Relaxed structures from a DFT study of these cases:
- the reaction O-H* + HfCl4 → O-HfCl3* + HCl on β-Si3N4(0001) with 6.0 OH and 6.0 NH per nm²
- the reaction N-H* + HfCl4 → N-HfCl3* + HCl on β-Si3N4(0001) with 6.0 OH and 6.0 NH per nm²
- HfCl4 adsorbed on β-Si3N4(0001) with 6.0 OH and 6.0 NH per nm²

They can include metastable forms and reference structures, such as a clean host or a free molecule. Learned potentials proposed many of the starting structures, and made any amorphous part.

A slab (Cl4H36HfN60O9Si45), relaxed in r2SCAN+rVV10 with the first 60 atoms held:
155
Lattice="13.1581 0 0 -6.5791 11.3953 0 0 0 27.5" pbc="T T F"
H 10.907 0.976 6
H 6.859 1.361 6
H 1.971 1.461 6
H 4.328 4.775 6
H 0.28 5.159 6
H 8.55 5.26 6
H -2.251 8.573 6
H 6.859 8.958 6
H 1.971 9.058 6
H 4.546 1.866 6.36
H -0.657 2.727 6.36
H 9.268 3.005 6.359
H -2.033 5.664 6.36
H 5.922 6.525 6.36
H 2.69 6.803 6.359
H 4.546 9.463 6.36
H -0.657 10.323 6.36
H -3.89 10.602 6.359
N 8.772 0 7.197
Si 10.487 0.212 7.197
Si 7.731 1.378 7.197
Si 1.52 2.207 7.197
N -0.203 2.392 7.197
N 4.609 2.426 7.197
N 8.752 2.779 7.197
N 2.193 3.798 7.197
Si 3.908 4.011 7.197
Si 1.152 5.177 7.197
Si 8.099 6.006 7.197
N -1.97 6.225 7.197
N 6.376 6.19 7.197
N 2.173 6.577 7.197
N -4.386 7.597 7.197
Si -2.672 7.809 7.197
Si 7.731 8.975 7.197
Si 1.52 9.804 7.197
N -0.203 9.989 7.197
N 4.609 10.023 7.197
N -4.406 10.375 7.197
N 4.386 0 8.649
N 10.985 1.02 8.649
N 1.97 1.372 8.649
N 6.782 1.406 8.649
Si 5.059 1.591 8.649
Si -1.152 2.42 8.649
Si 9.251 3.586 8.649
N -2.193 3.798 8.649
N 4.406 4.818 8.649
N 0.203 5.205 8.649
N 8.549 5.171 8.649
Si -1.52 5.39 8.649
Si 5.427 6.218 8.649
Si 2.672 7.384 8.649
N 4.386 7.597 8.649
N -2.173 8.617 8.649
N 1.97 8.969 8.649
N 6.782 9.003 8.649
Si 5.059 9.188 8.649
Si -1.152 10.017 8.649
Si -3.908 11.183 8.649
N 8.769 0.001 10.097
Si 10.485 0.205 10.097
Si 7.739 1.387 10.1
Si 1.501 2.213 10.096
N -0.22 2.393 10.101
N 4.61 2.408 10.104
N 8.762 2.79 10.097
N 2.192 3.796 10.122
Si 3.912 4.002 10.103
Si 1.161 5.192 10.1
Si 8.088 6.002 10.093
N -1.958 6.214 10.106
N 6.363 6.199 10.098
N 2.187 6.588 10.097
N 8.771 7.594 10.109
Si -2.669 7.796 10.096
Si 7.732 8.97 10.095
Si 1.512 9.808 10.096
N -0.22 9.988 10.099
N 4.624 10.017 10.1
N -4.395 10.378 10.106
N 10.962 1.021 11.537
N 6.796 1.414 11.547
N 4.399 4.82 11.549
N 0.221 5.225 11.55
N 8.56 5.176 11.53
N 1.98 8.986 11.531
N 6.79 9 11.546
Si -3.886 11.224 11.514
N 1.953 1.369 11.555
Si 5.088 1.596 11.573
Si -1.166 2.4 11.568
Si 9.247 3.591 11.565
Si -1.495 5.381 11.571
Si 5.418 6.219 11.562
Si 2.667 7.41 11.56
N -2.207 8.624 11.55
Si 5.06 9.2 11.575
Si -1.141 9.997 11.571
N -2.191 3.799 11.671
N 4.385 7.607 11.657
N -2.191 11.389 11.678
N -0.142 2.391 12.933
N 4.578 2.477 12.945
N 6.448 6.227 12.92
N -0.133 9.956 12.929
Si 10.465 0.245 13.013
Si 7.715 1.343 13.025
Si 1.543 2.244 13.005
N 8.728 2.739 12.972
Si 3.902 4.04 13.009
Si 1.148 5.165 13.019
Si 8.123 5.989 12.993
N -1.979 6.257 12.985
N 2.164 6.542 12.956
Si -2.672 7.815 12.998
Si 7.645 8.822 13.02
Si 1.559 9.812 13.007
N 4.617 10.102 12.959
N -4.465 10.341 13.025
N 8.772 0 13.083
N 2.201 3.812 13.13
N -4.365 7.576 13.09
H -2.438 5.633 13.65
H -3.632 10.153 13.604
H -4.956 11.065 13.57
H 4.359 1.887 13.742
H 9.486 2.661 13.65
H -0.582 2.803 13.749
H 2.905 6.513 13.653
H 5.954 6.291 13.803
H 4.426 9.508 13.76
H -0.59 10.213 13.796
O -2.263 8.801 14.249
O 10.837 1.175 14.299
O 2.008 1.367 14.302
H 8.444 4.257 14.284
O 4.387 4.957 14.282
O 8.646 5.205 14.322
H -0.494 5.784 14.33
O 2.069 9.021 14.337
O 6.802 1.255 14.366
O 0.212 5.124 14.352
H 1.792 8.096 14.35
O 6.776 8.839 14.371
H 6.236 1.989 14.62
H 11.59 0.925 14.858
H 6.623 9.65 14.889
H 4.221 4.543 15.142
H -2.688 8.667 15.104
Cl 6.512 11.377 16.128
Hf 2.112 1.195 16.239
Cl 4.234 2.393 16.286
Cl -3.425 10.54 16.81
Cl 1.099 2.801 17.599

A slab (Cl4H36HfN60O9Si45), relaxed in r2SCAN+rVV10 with the first 60 atoms held:
155
Lattice="13.1581 0 0 -6.5791 11.3953 0 0 0 27.5" pbc="T T F"
H 10.907 0.976 6
H 6.859 1.361 6
H 1.971 1.461 6
H 4.328 4.775 6
H 0.28 5.159 6
H 8.55 5.26 6
H -2.251 8.573 6
H 6.859 8.958 6
H 1.971 9.058 6
H 4.546 1.866 6.36
H -0.657 2.727 6.36
H 9.268 3.005 6.359
H -2.033 5.664 6.36
H 5.922 6.525 6.36
H 2.69 6.803 6.359
H 4.546 9.463 6.36
H -0.657 10.323 6.36
H -3.89 10.602 6.359
N 8.772 0 7.197
Si 10.487 0.212 7.197
Si 7.731 1.378 7.197
Si 1.52 2.207 7.197
N -0.203 2.392 7.197
N 4.609 2.426 7.197
N 8.752 2.779 7.197
N 2.193 3.798 7.197
Si 3.908 4.011 7.197
Si 1.152 5.177 7.197
Si 8.099 6.006 7.197
N -1.97 6.225 7.197
N 6.376 6.19 7.197
N 2.173 6.577 7.197
N -4.386 7.597 7.197
Si -2.672 7.809 7.197
Si 7.731 8.975 7.197
Si 1.52 9.804 7.197
N -0.203 9.989 7.197
N 4.609 10.023 7.197
N -4.406 10.375 7.197
N 4.386 0 8.649
N 10.985 1.02 8.649
N 1.97 1.372 8.649
N 6.782 1.406 8.649
Si 5.059 1.591 8.649
Si -1.152 2.42 8.649
Si 9.251 3.586 8.649
N -2.193 3.798 8.649
N 4.406 4.818 8.649
N 0.203 5.205 8.649
N 8.549 5.171 8.649
Si -1.52 5.39 8.649
Si 5.427 6.218 8.649
Si 2.672 7.384 8.649
N 4.386 7.597 8.649
N -2.173 8.617 8.649
N 1.97 8.969 8.649
N 6.782 9.003 8.649
Si 5.059 9.188 8.649
Si -1.152 10.017 8.649
Si -3.908 11.183 8.649
Si 10.488 0.199 10.097
Si 7.74 1.389 10.097
Si 1.503 2.211 10.094
N -0.221 2.393 10.099
N 4.611 2.408 10.101
N 8.761 2.792 10.098
N 2.192 3.797 10.124
Si 3.914 3.998 10.1
Si 1.162 5.192 10.1
Si 8.082 6.009 10.096
N -1.963 6.209 10.1
N 6.356 6.199 10.101
N 2.192 6.588 10.101
N -4.386 7.597 10.113
Si -2.666 7.795 10.097
Si 7.739 8.985 10.099
Si 1.505 9.805 10.098
N -0.221 9.993 10.1
N 4.619 10.008 10.104
N -4.391 10.386 10.103
N 2.191 11.393 10.108
N 10.974 1.006 11.543
N 1.949 1.374 11.55
N 6.8 1.427 11.547
N 8.519 5.177 11.545
N -2.168 8.596 11.548
N 1.942 8.97 11.547
Si 5.084 1.589 11.564
Si -1.177 2.405 11.558
Si 9.24 3.607 11.561
N 4.414 4.796 11.552
N 0.223 5.228 11.55
Si -1.498 5.381 11.562
Si 5.413 6.209 11.567
Si 2.669 7.405 11.567
N 6.807 9.034 11.556
Si 5.084 9.2 11.578
Si -1.157 9.999 11.567
Si -3.901 11.201 11.555
N 10.959 3.801 11.652
N 4.391 7.608 11.672
N -2.188 11.394 11.662
N -0.167 2.425 12.934
Si 10.465 0.235 13.015
Si 7.735 1.361 13.011
Si 1.513 2.244 12.981
N 4.57 2.448 12.962
N 8.752 2.742 12.967
Si 3.896 4.02 13.021
Si 1.145 5.159 13.025
Si 8.118 6.024 13.008
N -2.008 6.238 12.966
N 6.414 6.221 12.97
N 2.182 6.525 12.965
Si -2.681 7.81 13.01
Si 7.733 8.959 13.022
Si 1.541 9.815 13.014
N -0.166 10.007 12.973
N 4.598 10.077 12.976
N -4.399 10.365 13.008
N 8.768 0 13.102
N -4.38 7.605 13.11
N 2.196 3.795 13.158
H 9.512 2.667 13.643
H -2.464 5.619 13.637
H 2.937 6.455 13.646
H 6.1 6.92 13.643
H -3.589 10.195 13.614
H 4.243 1.817 13.691
H -0.565 2.95 13.707
H 4.228 9.459 13.695
H -0.482 10.7 13.653
H 1.893 0.311 13.918
O 10.832 1.141 14.321
O 1.942 1.271 14.27
O 6.802 1.294 14.344
H 8.451 4.262 14.268
O 4.355 4.881 14.326
O 0.178 5.134 14.333
H 5.272 5.191 14.257
O 8.651 5.21 14.317
H -0.546 5.776 14.27
H 1.857 8.059 14.295
O -2.259 8.674 14.323
O 6.795 8.854 14.347
H -1.345 8.993 14.307
O 2.073 9.003 14.324
H 6.119 1.97 14.413
H 6.265 9.627 14.573
H 11.693 1.029 14.742
Cl 4.18 0.193 15.907
Cl -0.002 0.106 16.29
Hf 2.121 1.169 16.529
Cl 2.078 3.469 16.563
Cl 2.312 0.72 18.795

A slab (Cl4H36HfN60O9Si45), relaxed in r2SCAN+rVV10 with the first 60 atoms held:
155
Lattice="13.1581 0 0 -6.5791 11.3953 0 0 0 27.5" pbc="T T F"
H 10.907 0.976 6
H 6.859 1.361 6
H 1.971 1.461 6
H 4.328 4.775 6
H 0.28 5.159 6
H 8.55 5.26 6
H -2.251 8.573 6
H 6.859 8.958 6
H 1.971 9.058 6
H 4.546 1.866 6.36
H -0.657 2.727 6.36
H 9.268 3.005 6.359
H -2.033 5.664 6.36
H 5.922 6.525 6.36
H 2.69 6.803 6.359
H 4.546 9.463 6.36
H -0.657 10.323 6.36
H -3.89 10.602 6.359
N 8.772 0 7.197
Si 10.487 0.212 7.197
Si 7.731 1.378 7.197
Si 1.52 2.207 7.197
N -0.203 2.392 7.197
N 4.609 2.426 7.197
N 8.752 2.779 7.197
N 2.193 3.798 7.197
Si 3.908 4.011 7.197
Si 1.152 5.177 7.197
Si 8.099 6.006 7.197
N -1.97 6.225 7.197
N 6.376 6.19 7.197
N 2.173 6.577 7.197
N -4.386 7.597 7.197
Si -2.672 7.809 7.197
Si 7.731 8.975 7.197
Si 1.52 9.804 7.197
N -0.203 9.989 7.197
N 4.609 10.023 7.197
N -4.406 10.375 7.197
N 4.386 0 8.649
N 10.985 1.02 8.649
N 1.97 1.372 8.649
N 6.782 1.406 8.649
Si 5.059 1.591 8.649
Si -1.152 2.42 8.649
Si 9.251 3.586 8.649
N -2.193 3.798 8.649
N 4.406 4.818 8.649
N 0.203 5.205 8.649
N 8.549 5.171 8.649
Si -1.52 5.39 8.649
Si 5.427 6.218 8.649
Si 2.672 7.384 8.649
N 4.386 7.597 8.649
N -2.173 8.617 8.649
N 1.97 8.969 8.649
N 6.782 9.003 8.649
Si 5.059 9.188 8.649
Si -1.152 10.017 8.649
Si -3.908 11.183 8.649
Si 10.484 0.205 10.097
Si 7.74 1.388 10.098
Si 1.501 2.211 10.098
N -0.22 2.39 10.102
N 4.61 2.411 10.101
N 8.761 2.791 10.099
N 2.192 3.795 10.12
Si 3.911 4.005 10.102
Si 1.16 5.191 10.1
Si 8.089 6.005 10.093
N -1.958 6.211 10.104
N 6.364 6.203 10.097
N 2.186 6.588 10.098
N -4.384 7.596 10.107
Si -2.665 7.793 10.093
Si 7.733 8.971 10.097
Si 1.507 9.807 10.097
N -0.222 9.995 10.099
N 4.619 10.015 10.1
N -4.391 10.378 10.11
N 2.188 11.394 10.101
N 10.954 1.021 11.538
N 6.795 1.418 11.545
N 4.399 4.825 11.545
N 0.221 5.223 11.549
N 8.562 5.181 11.53
N -2.183 8.615 11.541
N 1.942 8.973 11.542
N 6.792 9.006 11.549
Si -3.887 11.223 11.525
N 1.954 1.368 11.556
Si 5.085 1.605 11.57
Si -1.166 2.397 11.57
Si 9.248 3.598 11.564
Si -1.495 5.378 11.569
Si 5.42 6.224 11.561
Si 2.664 7.407 11.564
Si 5.062 9.203 11.576
Si -1.148 10.002 11.567
N 4.39 0 11.684
N -2.191 3.795 11.669
N 4.382 7.61 11.656
N -0.142 2.386 12.935
N 4.58 2.485 12.944
N 6.455 6.238 12.916
Si 10.457 0.246 13.014
Si 7.719 1.36 13.018
Si 1.544 2.241 13.011
N 8.727 2.749 12.975
Si 3.9 4.048 13.005
Si 1.145 5.161 13.02
Si 8.132 6.003 12.994
N -1.976 6.253 12.976
N 2.162 6.542 12.964
Si -2.665 7.811 12.999
Si 7.648 8.83 13.027
Si 1.552 9.815 13.014
N -0.162 9.999 12.971
N 4.601 10.103 12.953
N -4.453 10.34 13.043
N 8.759 0.005 13.086
N 2.201 3.812 13.122
N -4.357 7.59 13.082
H 2.916 6.486 13.646
H -3.628 10.127 13.629
H -0.464 10.706 13.643
H -4.93 11.071 13.596
H 4.32 1.894 13.728
H 9.482 2.677 13.658
H -2.412 5.638 13.663
H -0.586 2.787 13.754
H 5.962 6.31 13.799
H 4.46 9.516 13.769
O 6.781 1.234 14.345
O 10.828 1.173 14.301
O 2.026 1.371 14.301
H 8.424 4.278 14.308
O 4.379 4.981 14.268
O 8.649 5.22 14.324
H 1.843 8.072 14.31
O -2.295 8.738 14.291
H -1.376 9.046 14.296
O 2.059 9.014 14.336
O 0.217 5.107 14.357
H -0.479 5.775 14.376
O 6.744 8.843 14.354
H 6.192 1.948 14.609
H 11.584 0.923 14.859
H 6.657 9.632 14.921
H 4.231 4.564 15.13
Cl 13.106 0.004 16.105
Hf 2.116 1.245 16.259
Cl 4.224 2.49 16.256
Cl -3.401 10.668 16.921
Cl 1.084 2.835 17.621

A slab (Cl4H36HfN60O9Si45), relaxed in r2SCAN+rVV10 with the first 60 atoms held:
155
Lattice="13.1581 0 0 -6.5791 11.3953 0 0 0 27.5" pbc="T T F"
H 10.907 0.976 6
H 6.859 1.361 6
H 1.971 1.461 6
H 4.328 4.775 6
H 0.28 5.159 6
H 8.55 5.26 6
H -2.251 8.573 6
H 6.859 8.958 6
H 1.971 9.058 6
H 4.546 1.866 6.36
H -0.657 2.727 6.36
H 9.268 3.005 6.359
H -2.033 5.664 6.36
H 5.922 6.525 6.36
H 2.69 6.803 6.359
H 4.546 9.463 6.36
H -0.657 10.323 6.36
H -3.89 10.602 6.359
N 8.772 0 7.197
Si 10.487 0.212 7.197
Si 7.731 1.378 7.197
Si 1.52 2.207 7.197
N -0.203 2.392 7.197
N 4.609 2.426 7.197
N 8.752 2.779 7.197
N 2.193 3.798 7.197
Si 3.908 4.011 7.197
Si 1.152 5.177 7.197
Si 8.099 6.006 7.197
N -1.97 6.225 7.197
N 6.376 6.19 7.197
N 2.173 6.577 7.197
N -4.386 7.597 7.197
Si -2.672 7.809 7.197
Si 7.731 8.975 7.197
Si 1.52 9.804 7.197
N -0.203 9.989 7.197
N 4.609 10.023 7.197
N -4.406 10.375 7.197
N 4.386 0 8.649
N 10.985 1.02 8.649
N 1.97 1.372 8.649
N 6.782 1.406 8.649
Si 5.059 1.591 8.649
Si -1.152 2.42 8.649
Si 9.251 3.586 8.649
N -2.193 3.798 8.649
N 4.406 4.818 8.649
N 0.203 5.205 8.649
N 8.549 5.171 8.649
Si -1.52 5.39 8.649
Si 5.427 6.218 8.649
Si 2.672 7.384 8.649
N 4.386 7.597 8.649
N -2.173 8.617 8.649
N 1.97 8.969 8.649
N 6.782 9.003 8.649
Si 5.059 9.188 8.649
Si -1.152 10.017 8.649
Si -3.908 11.183 8.649
N 8.772 0 10.118
Si 10.492 0.199 10.099
Si 7.74 1.39 10.099
Si 1.504 2.209 10.097
N -0.221 2.397 10.1
N 4.614 2.408 10.1
N 8.765 2.791 10.1
N 2.193 3.798 10.123
Si 3.914 3.996 10.097
Si 1.161 5.19 10.097
Si 8.083 6.008 10.098
N -1.966 6.207 10.1
N 6.358 6.196 10.1
N 2.186 6.59 10.1
N -4.386 7.597 10.12
Si -2.666 7.796 10.098
Si 7.74 8.988 10.098
Si 1.505 9.806 10.099
N -0.221 9.994 10.1
N 4.613 10.006 10.1
N -4.393 10.388 10.1
N 10.994 0.996 11.55
N 1.946 1.377 11.546
N 6.799 1.427 11.55
N 4.413 4.795 11.546
N 0.22 5.222 11.546
N 8.522 5.174 11.549
N -2.163 8.592 11.549
N 1.944 8.973 11.55
N 6.799 9.024 11.549
Si 5.079 1.588 11.565
Si -1.164 2.404 11.565
Si 9.243 3.604 11.565
Si -1.501 5.385 11.564
Si 5.413 6.205 11.564
Si 2.664 7.403 11.565
Si 5.078 9.186 11.565
Si -1.163 10.001 11.565
Si -3.912 11.201 11.563
N 4.387 0 11.665
N -2.194 3.798 11.665
N 4.385 7.598 11.665
Si 10.469 0.225 13.018
Si 7.729 1.358 13.018
Si 1.538 2.214 13.014
N -0.163 2.415 12.966
N 4.568 2.449 12.966
N 8.752 2.735 12.972
Si 3.893 4.024 13.014
Si 1.148 5.158 13.014
Si 8.117 6.016 13.016
N -2.011 6.245 12.968
N 6.413 6.218 12.968
N 2.172 6.531 12.966
Si -2.689 7.821 13.016
Si 7.73 8.955 13.016
Si 1.538 9.813 13.018
N -0.166 10.009 12.972
N 4.572 10.045 12.972
N -4.402 10.329 12.968
N 8.772 0 13.137
N -4.386 7.597 13.141
N 2.193 3.798 13.17
H 4.124 1.832 13.647
H 9.52 2.646 13.638
H -0.476 3.107 13.647
H -2.473 5.625 13.633
H 2.928 6.456 13.648
H 6.108 6.93 13.632
H 4.112 9.425 13.638
H -3.633 10.238 13.633
H -0.472 10.719 13.638
H 1.871 0.425 14.234
H 5.276 5.207 14.233
H -0.563 5.766 14.242
O 10.909 1.093 14.327
O 6.755 1.306 14.326
O 2.069 1.373 14.306
H 11.834 1.381 14.303
H 6.042 1.961 14.299
H 8.448 4.24 14.256
O 4.356 4.905 14.305
O 0.155 5.116 14.307
O 8.642 5.189 14.32
H 1.857 8.053 14.305
O -2.237 8.689 14.321
O 6.753 8.912 14.321
H -1.318 8.995 14.257
O 2.07 8.998 14.328
H 6.03 9.557 14.262
Cl 4.051 2.574 16.711
Cl 0.208 2.805 16.718
Cl 2.328 6.019 16.714
Hf 2.197 3.799 17.342
Cl 2.202 3.799 19.635

A slab (Cl4H36HfN60O9Si45), relaxed in r2SCAN+rVV10 with the first 60 atoms held:
155
Lattice="13.1581 0 0 -6.5791 11.3953 0 0 0 27.5" pbc="T T F"
H 10.907 0.976 6
H 6.859 1.361 6
H 1.971 1.461 6
H 4.328 4.775 6
H 0.28 5.159 6
H 8.55 5.26 6
H -2.251 8.573 6
H 6.859 8.958 6
H 1.971 9.058 6
H 4.546 1.866 6.36
H -0.657 2.727 6.36
H 9.268 3.005 6.359
H -2.033 5.664 6.36
H 5.922 6.525 6.36
H 2.69 6.803 6.359
H 4.546 9.463 6.36
H -0.657 10.323 6.36
H -3.89 10.602 6.359
N 8.772 0 7.197
Si 10.487 0.212 7.197
Si 7.731 1.378 7.197
Si 1.52 2.207 7.197
N -0.203 2.392 7.197
N 4.609 2.426 7.197
N 8.752 2.779 7.197
N 2.193 3.798 7.197
Si 3.908 4.011 7.197
Si 1.152 5.177 7.197
Si 8.099 6.006 7.197
N -1.97 6.225 7.197
N 6.376 6.19 7.197
N 2.173 6.577 7.197
N -4.386 7.597 7.197
Si -2.672 7.809 7.197
Si 7.731 8.975 7.197
Si 1.52 9.804 7.197
N -0.203 9.989 7.197
N 4.609 10.023 7.197
N -4.406 10.375 7.197
N 4.386 0 8.649
N 10.985 1.02 8.649
N 1.97 1.372 8.649
N 6.782 1.406 8.649
Si 5.059 1.591 8.649
Si -1.152 2.42 8.649
Si 9.251 3.586 8.649
N -2.193 3.798 8.649
N 4.406 4.818 8.649
N 0.203 5.205 8.649
N 8.549 5.171 8.649
Si -1.52 5.39 8.649
Si 5.427 6.218 8.649
Si 2.672 7.384 8.649
N 4.386 7.597 8.649
N -2.173 8.617 8.649
N 1.97 8.969 8.649
N 6.782 9.003 8.649
Si 5.059 9.188 8.649
Si -1.152 10.017 8.649
Si -3.908 11.183 8.649
N 8.772 -0.001 10.11
Si 10.49 0.2 10.098
Si 7.74 1.389 10.098
Si 1.503 2.209 10.098
N -0.221 2.394 10.1
N 4.613 2.41 10.099
N 8.762 2.793 10.101
N 2.191 3.796 10.128
Si 3.912 3.998 10.098
Si 1.159 5.19 10.101
Si 8.083 6.009 10.097
N -1.964 6.208 10.101
N 6.357 6.197 10.099
N 2.187 6.588 10.098
N -4.387 7.598 10.117
Si -2.666 7.795 10.098
Si 7.739 8.987 10.097
Si 1.506 9.806 10.096
N -0.22 9.993 10.099
N 4.615 10.008 10.1
N -4.389 10.388 10.101
N 10.987 1 11.549
N 6.8 1.421 11.548
N 4.404 4.803 11.544
N 8.523 5.18 11.548
N -2.168 8.598 11.547
N 1.945 8.97 11.544
N 6.802 9.04 11.549
N 1.949 1.373 11.555
Si 5.084 1.595 11.564
Si -1.171 2.406 11.562
Si 9.237 3.606 11.568
N 0.22 5.223 11.553
Si -1.501 5.382 11.566
Si 5.412 6.208 11.563
Si 2.667 7.401 11.563
Si 5.079 9.193 11.568
Si -1.158 10.001 11.565
Si -3.9 11.199 11.557
N 4.393 0.002 11.666
N 10.958 3.798 11.663
N 4.388 7.604 11.665
N -0.161 2.421 12.945
N 4.577 2.471 12.946
Si 10.468 0.231 13.019
Si 7.727 1.357 13.016
Si 1.524 2.231 12.998
N 8.737 2.743 12.977
Si 3.893 4.034 13.019
Si 1.144 5.16 13.028
Si 8.119 6.027 13.012
N -2.013 6.245 12.967
N 6.417 6.226 12.963
N 2.181 6.525 12.962
Si -2.684 7.819 13.014
Si 7.725 8.961 13.019
Si 1.541 9.814 13.009
N -0.163 10.007 12.97
N 4.578 10.055 12.977
N -4.399 10.355 12.993
N 8.771 -0.001 13.107
N -4.383 7.612 13.132
N 2.192 3.793 13.184
H 9.501 2.657 13.648
H -2.461 5.627 13.644
H 2.944 6.445 13.634
H 6.108 6.934 13.629
H 4.109 9.436 13.639
H -3.603 10.186 13.616
H -0.472 10.708 13.643
H 4.301 1.872 13.719
H -0.519 3.012 13.692
H 1.91 0.302 13.98
H 5.26 5.231 14.245
O 10.83 1.103 14.345
O 1.975 1.263 14.291
O 6.787 1.25 14.344
H 8.449 4.265 14.275
O 4.337 4.94 14.299
O 0.178 5.148 14.336
O 8.65 5.212 14.321
H -0.542 5.794 14.28
H 1.874 8.052 14.279
O -2.239 8.693 14.315
O 6.732 8.89 14.306
H -1.317 8.99 14.271
O 2.08 8.998 14.315
H 6.015 9.543 14.265
H 6.171 1.967 14.531
H 11.746 1.288 14.583
Cl -0.033 2.428 16.315
Cl 4.15 2.379 16.264
Cl -4.45 10.45 16.42
Hf 2.057 1.366 16.599
Cl 2.065 1.531 18.909

A slab (Cl4H36HfN60O9Si45), relaxed in r2SCAN+rVV10 with the first 60 atoms held:
155
Lattice="13.1581 0 0 -6.5791 11.3953 0 0 0 27.5" pbc="T T F"
H 10.907 0.976 6
H 6.859 1.361 6
H 1.971 1.461 6
H 4.328 4.775 6
H 0.28 5.159 6
H 8.55 5.26 6
H -2.251 8.573 6
H 6.859 8.958 6
H 1.971 9.058 6
H 4.546 1.866 6.36
H -0.657 2.727 6.36
H 9.268 3.005 6.359
H -2.033 5.664 6.36
H 5.922 6.525 6.36
H 2.69 6.803 6.359
H 4.546 9.463 6.36
H -0.657 10.323 6.36
H -3.89 10.602 6.359
N 8.772 0 7.197
Si 10.487 0.212 7.197
Si 7.731 1.378 7.197
Si 1.52 2.207 7.197
N -0.203 2.392 7.197
N 4.609 2.426 7.197
N 8.752 2.779 7.197
N 2.193 3.798 7.197
Si 3.908 4.011 7.197
Si 1.152 5.177 7.197
Si 8.099 6.006 7.197
N -1.97 6.225 7.197
N 6.376 6.19 7.197
N 2.173 6.577 7.197
N -4.386 7.597 7.197
Si -2.672 7.809 7.197
Si 7.731 8.975 7.197
Si 1.52 9.804 7.197
N -0.203 9.989 7.197
N 4.609 10.023 7.197
N -4.406 10.375 7.197
N 4.386 0 8.649
N 10.985 1.02 8.649
N 1.97 1.372 8.649
N 6.782 1.406 8.649
Si 5.059 1.591 8.649
Si -1.152 2.42 8.649
Si 9.251 3.586 8.649
N -2.193 3.798 8.649
N 4.406 4.818 8.649
N 0.203 5.205 8.649
N 8.549 5.171 8.649
Si -1.52 5.39 8.649
Si 5.427 6.218 8.649
Si 2.672 7.384 8.649
N 4.386 7.597 8.649
N -2.173 8.617 8.649
N 1.97 8.969 8.649
N 6.782 9.003 8.649
Si 5.059 9.188 8.649
Si -1.152 10.017 8.649
Si -3.908 11.183 8.649
N 8.772 0 10.119
Si 10.492 0.199 10.098
Si 7.74 1.391 10.098
Si 1.505 2.209 10.098
N -0.221 2.397 10.101
N 4.613 2.408 10.1
N 8.766 2.792 10.101
N 2.193 3.798 10.119
Si 3.913 3.997 10.098
Si 1.161 5.189 10.098
Si 8.084 6.008 10.098
N -1.966 6.207 10.101
N 6.358 6.196 10.1
N 2.187 6.589 10.1
N -4.386 7.597 10.119
Si -2.666 7.796 10.098
Si 7.74 8.988 10.098
Si 1.504 9.806 10.098
N -0.221 9.994 10.1
N 4.613 10.006 10.1
N -4.393 10.388 10.1
N 10.994 0.995 11.549
N 1.945 1.377 11.548
N 6.798 1.426 11.548
N 4.416 4.793 11.549
N 0.22 5.225 11.549
N 8.522 5.175 11.549
N -2.165 8.593 11.549
N 1.943 8.973 11.549
N 6.799 9.025 11.548
Si 5.079 1.587 11.564
Si -1.164 2.405 11.566
Si 9.243 3.604 11.566
Si -1.501 5.387 11.566
Si 5.414 6.204 11.563
Si 2.665 7.403 11.563
Si 5.078 9.185 11.563
Si -1.165 10.002 11.564
Si -3.914 11.201 11.564
N 4.386 0 11.665
N -2.193 3.799 11.668
N 4.386 7.597 11.663
Si 10.469 0.222 13.015
Si 7.729 1.357 13.016
Si 1.54 2.217 13.016
N -0.163 2.413 12.967
N 4.57 2.446 12.97
N 8.751 2.733 12.967
Si 3.892 4.022 13.016
Si 1.152 5.156 13.015
Si 8.116 6.017 13.015
N -2.009 6.25 12.967
N 6.411 6.217 12.969
N 2.177 6.533 12.969
Si -2.69 7.822 13.016
Si 7.729 8.956 13.016
Si 1.537 9.813 13.016
N -0.166 10.013 12.97
N 4.569 10.042 12.969
N -4.404 10.332 12.97
N 8.771 -0.001 13.142
N 2.195 3.799 13.142
N -4.387 7.598 13.143
H 4.104 1.826 13.633
H 9.505 2.66 13.65
H 2.946 6.441 13.633
H 6.108 6.93 13.632
H 4.104 9.422 13.632
H -3.635 10.24 13.633
H -0.471 10.725 13.634
H -0.477 3.101 13.65
H -2.447 5.633 13.651
H 6.022 1.954 14.25
H 5.265 5.202 14.246
H 6.021 9.556 14.246
H 1.874 0.441 14.253
O 10.92 1.083 14.325
O 6.745 1.311 14.318
O 2.071 1.389 14.318
H 11.846 1.366 14.295
H 8.42 4.249 14.288
O 4.348 4.892 14.319
O 0.182 5.116 14.325
O 8.635 5.194 14.323
H -0.526 5.777 14.296
H 1.871 8.036 14.251
O -2.239 8.696 14.319
O 6.747 8.916 14.319
H -1.319 8.999 14.254
O 2.063 8.985 14.32
Cl -0.358 2.629 16.66
Cl 9.035 2.788 16.654
Cl -2.103 5.969 16.66
Hf 10.962 3.794 17.417
Cl 10.957 3.792 19.715
